Relaxed structures: bilayer TiCl2

The layers stand free in vacuum.

One layer alone (2 Cl and 1 Ti atoms), relaxed in r2SCAN+rVV10:
3
Lattice="3.6539 0 0 -1.8269 3.1643 0 0 0 22.68" pbc="T T F"
Cl 1.827 1.055 12.846
Ti 0 0 14.249
Cl 0 2.11 15.654
